Relaxed structures: Hf3Zr2Ge3

In Hf3Zr2Ge3, one Zr atom in 8 was replaced by Sc, Ti or Ta. All runs used one cell of 32 atoms, in which the atoms and the lattice relaxed.

Hf3Zr2Ge3 (P63/mcm), relaxed in HSE12:
{"group": "P6_3/mcm", "cell": {"a": 7.998, "c": 5.557}, "sites": [["Ge", "6g", 0, 0.3886, 0.75], ["Hf", "6g", 0, 0.253, 0.25], ["Zr", "4d", "1/3", "2/3", 0]]}

Sc substituting for Zr in Hf3Zr2Ge3 (P63/mcm), 1 in 8, relaxed in r2SCAN:
{"group": "P312", "cell": {"a": 7.999, "c": 11.128}, "sites": [["Ge", "6l", 0.0015, 0.3885, 0.8758], ["Ge", "6l", 0.387, 0.0001, 0.3752], ["Hf", "6l", 0.252, 0.001, 0.1263], ["Hf", "6l", 0.2529, 0.0001, 0.6244], ["Sc", "1c", "1/3", "2/3", 0], ["Zr", "1d", "1/3", "2/3", 0.5], ["Zr", "1e", "2/3", "1/3", 0], ["Zr", "1f", "2/3", "1/3", 0.5], ["Zr", "2h", "1/3", "2/3", 0.2509], ["Zr", "2i", "2/3", "1/3", 0.2499]]}

Sc substituting for Zr in Hf3Zr2Ge3 (P63/mcm), 1 in 8, relaxed in PBEsol:
{"group": "P312", "cell": {"a": 7.943, "c": 11.016}, "sites": [["Ge", "6l", 0.0014, 0.3898, 0.8759], ["Ge", "6l", 0.3884, 0, 0.3752], ["Hf", "6l", 0.2512, 0.0009, 0.1262], ["Hf", "6l", 0.2521, 0, 0.6246], ["Sc", "1c", "1/3", "2/3", 0], ["Zr", "1d", "1/3", "2/3", 0.5], ["Zr", "1e", "2/3", "1/3", 0], ["Zr", "1f", "2/3", "1/3", 0.5], ["Zr", "2h", "1/3", "2/3", 0.2505], ["Zr", "2i", "2/3", "1/3", 0.2499]]}

Sc substituting for Zr in Hf3Zr2Ge3 (P63/mcm), 1 in 8, relaxed in HSE06:
{"group": "P312", "cell": {"a": 7.997, "c": 11.124}, "sites": [["Ge", "6l", 0.0011, 0.3894, 0.8755], ["Ge", "6l", 0.3882, 0.0002, 0.3753], ["Hf", "6l", 0.2523, 0.0009, 0.1264], ["Hf", "6l", 0.2531, 0, 0.6244], ["Sc", "1c", "1/3", "2/3", 0], ["Zr", "1d", "1/3", "2/3", 0.5], ["Zr", "1e", "2/3", "1/3", 0], ["Zr", "1f", "2/3", "1/3", 0.5], ["Zr", "2h", "1/3", "2/3", 0.2513], ["Zr", "2i", "2/3", "1/3", 0.2501]]}

Ti substituting for Zr in Hf3Zr2Ge3 (P63/mcm), 1 in 8, relaxed in r2SCAN:
{"group": "P312", "cell": {"a": 7.985, "c": 11.068}, "sites": [["Ge", "6l", 0.0006, 0.3878, 0.3744], ["Ge", "6l", 0.0039, 0.3911, 0.8787], ["Hf", "6l", 0.2527, 0.0008, 0.1248], ["Hf", "6l", 0.2529, 0.0001, 0.6257], ["Ti", "1c", "1/3", "2/3", 0], ["Zr", "1d", "1/3", "2/3", 0.5], ["Zr", "1e", "2/3", "1/3", 0], ["Zr", "1f", "2/3", "1/3", 0.5], ["Zr", "2h", "1/3", "2/3", 0.2461], ["Zr", "2i", "2/3", "1/3", 0.249]]}

Ti substituting for Zr in Hf3Zr2Ge3 (P63/mcm), 1 in 8, relaxed in PBEsol:
{"group": "P312", "cell": {"a": 7.926, "c": 10.971}, "sites": [["Ge", "6l", 0.0005, 0.389, 0.3744], ["Ge", "6l", 0.004, 0.3925, 0.8789], ["Hf", "6l", 0.0001, 0.2521, 0.6257], ["Hf", "6l", 0.2518, 0.0009, 0.125], ["Ti", "1c", "1/3", "2/3", 0], ["Zr", "1d", "1/3", "2/3", 0.5], ["Zr", "1e", "2/3", "1/3", 0], ["Zr", "1f", "2/3", "1/3", 0.5], ["Zr", "2h", "1/3", "2/3", 0.2463], ["Zr", "2i", "2/3", "1/3", 0.2489]]}

Ti substituting for Zr in Hf3Zr2Ge3 (P63/mcm), 1 in 8, relaxed in HSE06:
{"group": "P312", "cell": {"a": 7.983, "c": 11.062}, "sites": [["Ge", "6l", 0.0007, 0.3891, 0.3744], ["Ge", "6l", 0.0036, 0.3921, 0.8786], ["Hf", "6l", 0.2526, 0.0007, 0.1248], ["Hf", "6l", 0.2528, 0.0001, 0.6258], ["Ti", "1c", "1/3", "2/3", 0], ["Zr", "1d", "1/3", "2/3", 0.5], ["Zr", "1e", "2/3", "1/3", 0], ["Zr", "1f", "2/3", "1/3", 0.5], ["Zr", "2h", "1/3", "2/3", 0.2456], ["Zr", "2i", "2/3", "1/3", 0.2492]]}

Ta substituting for Zr in Hf3Zr2Ge3 (P63/mcm), 1 in 8, relaxed in r2SCAN:
{"group": "P312", "cell": {"a": 7.987, "c": 11.087}, "sites": [["Ge", "6l", 0.0003, 0.3874, 0.3744], ["Ge", "6l", 0.0026, 0.3897, 0.8777], ["Hf", "6l", 0.0001, 0.2528, 0.6257], ["Hf", "6l", 0.2537, 0, 0.1236], ["Ta", "1c", "1/3", "2/3", 0], ["Zr", "1d", "1/3", "2/3", 0.5], ["Zr", "1e", "2/3", "1/3", 0], ["Zr", "1f", "2/3", "1/3", 0.5], ["Zr", "2h", "1/3", "2/3", 0.2476], ["Zr", "2i", "2/3", "1/3", 0.2491]]}

Ta substituting for Zr in Hf3Zr2Ge3 (P63/mcm), 1 in 8, relaxed in PBEsol:
{"group": "P312", "cell": {"a": 7.931, "c": 10.985}, "sites": [["Ge", "6l", 0.0002, 0.3887, 0.3745], ["Ge", "6l", 0.0025, 0.391, 0.8776], ["Hf", "6l", 0.0002, 0.2522, 0.6257], ["Hf", "6l", 0.2527, 0, 0.1238], ["Ta", "1c", "1/3", "2/3", 0], ["Zr", "1d", "1/3", "2/3", 0.5], ["Zr", "1e", "2/3", "1/3", 0], ["Zr", "1f", "2/3", "1/3", 0.5], ["Zr", "2h", "1/3", "2/3", 0.2479], ["Zr", "2i", "2/3", "1/3", 0.2491]]}

Ta substituting for Zr in Hf3Zr2Ge3 (P63/mcm), 1 in 8, relaxed in HSE06:
{"group": "P312", "cell": {"a": 7.985, "c": 11.081}, "sites": [["Ge", "6l", 0.0003, 0.3886, 0.3745], ["Ge", "6l", 0.0024, 0.3907, 0.8775], ["Hf", "6l", 0, 0.2537, 0.1237], ["Hf", "6l", 0.2529, 0, 0.6257], ["Ta", "1c", "1/3", "2/3", 0], ["Zr", "1d", "1/3", "2/3", 0.5], ["Zr", "1e", "2/3", "1/3", 0], ["Zr", "1f", "2/3", "1/3", 0.5], ["Zr", "2h", "1/3", "2/3", 0.2476], ["Zr", "2i", "2/3", "1/3", 0.2492]]}

Ta substituting for Zr in Hf3Zr2Ge3 (P63/mcm), 1 in 8, relaxed in HSE12:
{"group": "P312", "cell": {"a": 7.978, "c": 11.074}, "sites": [["Ge", "6l", 0.0004, 0.3888, 0.3745], ["Ge", "6l", 0.0023, 0.3909, 0.8775], ["Hf", "6l", 0.253, 0.0001, 0.6257], ["Hf", "6l", 0.2537, 0, 0.1237], ["Ta", "1c", "1/3", "2/3", 0], ["Zr", "1d", "1/3", "2/3", 0.5], ["Zr", "1e", "2/3", "1/3", 0], ["Zr", "1f", "2/3", "1/3", 0.5], ["Zr", "2h", "1/3", "2/3", 0.2476], ["Zr", "2i", "2/3", "1/3", 0.2492]]}
